Relaxed crystal structures

Rb2NaYBr6 (Fm-3m), relaxed in r2SCAN+rVV10:
{"group": "Fm-3m", "cell": {"a": 11.135}, "sites": [["Rb", "8c", 0.25, 0.25, 0.25], ["Na", "4a", 0, 0, 0], ["Y", "4b", 0.5, 0.5, 0.5], ["Br", "24e", 0.2523, 0, 0]]}

Rb2KLuBr6 (P21/c), relaxed in r2SCAN+rVV10:
{"group": "P2_1/n", "cell": {"a": 7.645, "b": 8.336, "c": 11.249, "beta": 89.32}, "sites": [["Lu", "2a", 0, 0, 0], ["K", "2d", 0, 0, 0.5], ["Rb", "4e", 0.4671, 0.0844, 0.252], ["Br", "4e", 0.8949, 0.972, 0.2317], ["Br", "4e", 0.1646, 0.2835, 0.0534], ["Br", "4e", 0.2973, 0.829, 0.0481]]}

Rb2NaLuBr6 (P21/c), relaxed in r2SCAN+rVV10:
{"group": "P2_1/n", "cell": {"a": 7.613, "b": 7.871, "c": 11, "beta": 89.77}, "sites": [["Lu", "2a", 0, 0, 0], ["Na", "2d", 0, 0, 0.5], ["Rb", "4e", 0.4814, 0.0621, 0.2502], ["Br", "4e", 0.929, 0.9933, 0.2431], ["Br", "4e", 0.1919, 0.2898, 0.0341], ["Br", "4e", 0.2929, 0.806, 0.0368]]}

Rb2BaCaBr6 (P21/c), relaxed in r2SCAN+rVV10:
{"group": "P2_1/n", "cell": {"a": 7.796, "b": 8.444, "c": 11.432, "beta": 90.55}, "sites": [["Ca", "2a", 0, 0, 0], ["Ba", "2d", 0, 0, 0.5], ["Rb", "4e", 0.468, 0.0848, 0.2522], ["Br", "4e", 0.8827, 0.9641, 0.2358], ["Br", "4e", 0.1703, 0.2944, 0.0605], ["Br", "4e", 0.3031, 0.8198, 0.0569]]}

RbK2LuBr6 (P21), relaxed in r2SCAN+rVV10:
{"group": "P2_1", "cell": {"a": 7.548, "b": 8.308, "c": 11.124, "beta": 89.13}, "sites": [["Lu", "2a", 0.757, 0, 0.743], ["K", "2a", 0.74, -0.0025, 0.2507], ["Rb", "2a", 0.2117, 0.0871, 0.0042], ["K", "2a", 0.284, 0.9072, 0.5015], ["Br", "2a", 0.6414, 0.97, 0.9764], ["Br", "2a", 0.8803, 0.0434, 0.5137], ["Br", "2a", 0.9154, 0.2855, 0.8043], ["Br", "2a", 0.5968, 0.7146, 0.6821], ["Br", "2a", 0.057, 0.8298, 0.7957], ["Br", "2a", 0.4556, 0.167, 0.6883]]}

RbK2LuBr6 (Pc), relaxed in r2SCAN+rVV10:
{"group": "Pn", "cell": {"a": 7.565, "b": 8.309, "c": 11.106, "beta": 88.94}, "sites": [["Lu", "2a", 0, 0.248, 0], ["K", "2a", 0, 0.2551, 0.5021], ["Rb", "2a", 0.465, 0.3374, 0.2511], ["K", "2a", 0.5374, 0.1589, 0.7503], ["Br", "2a", 0.8869, 0.2078, 0.2328], ["Br", "2a", 0.1287, 0.2843, 0.77], ["Br", "2a", 0.1523, 0.5369, 0.0625], ["Br", "2a", 0.8328, 0.9681, 0.9378], ["Br", "2a", 0.2957, 0.0735, 0.0525], ["Br", "2a", 0.6974, 0.4131, 0.9456]]}

Rb2KLuBr6 (P21/c), relaxed in r2SCAN+rVV10:
{"group": "P2_1/c", "cell": {"a": 7.16, "b": 11.262, "c": 8.99, "beta": 108.96}, "sites": [["Lu", "2a", 0, 0, 0], ["K", "2c", 0, 0, 0.5], ["Rb", "4e", 0.4968, 0.2636, 0.1272], ["Br", "4e", 0.8759, 0.2305, 0.9767], ["Br", "4e", 0.2828, 0.0489, 0.2893], ["Br", "4e", 0.2652, 0.0568, 0.8495]]}

Rb2KLuBr6 (Pc), relaxed in r2SCAN+rVV10:
{"group": "Pn", "cell": {"a": 7.645, "b": 8.498, "c": 11.14, "beta": 87.52}, "sites": [["Lu", "2a", 0, 0.2481, 0], ["Rb", "2a", 0.0001, 0.2542, 0.5019], ["Rb", "2a", 0.4621, 0.3397, 0.2477], ["K", "2a", 0.5396, 0.1588, 0.7554], ["Br", "2a", 0.8686, 0.1888, 0.2275], ["Br", "2a", 0.1457, 0.3021, 0.7751], ["Br", "2a", 0.1404, 0.5292, 0.0751], ["Br", "2a", 0.8446, 0.9764, 0.9233], ["Br", "2a", 0.2924, 0.081, 0.0529], ["Br", "2a", 0.7017, 0.4074, 0.9454]]}

Rb2NaLuBr6 (P21/c), relaxed in r2SCAN+rVV10:
{"group": "P2_1/c", "cell": {"a": 7.254, "b": 10.822, "c": 8.487, "beta": 107.14}, "sites": [["Lu", "2a", 0, 0, 0], ["Na", "2c", 0, 0, 0.5], ["Rb", "4e", 0.5052, 0.2566, 0.1252], ["Br", "4e", 0.8923, 0.2421, 0.9729], ["Br", "4e", 0.2703, 0.0468, 0.3006], ["Br", "4e", 0.2642, 0.0459, 0.8316]]}

Rb2NaLuBr6 (I4/m), relaxed in r2SCAN+rVV10:
{"group": "I4/m", "cell": {"a": 7.646, "c": 11.296}, "sites": [["Lu", "2a", 0, 0, 0], ["Na", "2b", 0, 0, 0.5], ["Rb", "4d", 0, 0.5, 0.25], ["Br", "4e", 0, 0, 0.2423], ["Br", "8h", 0.1835, 0.3045, 0]]}
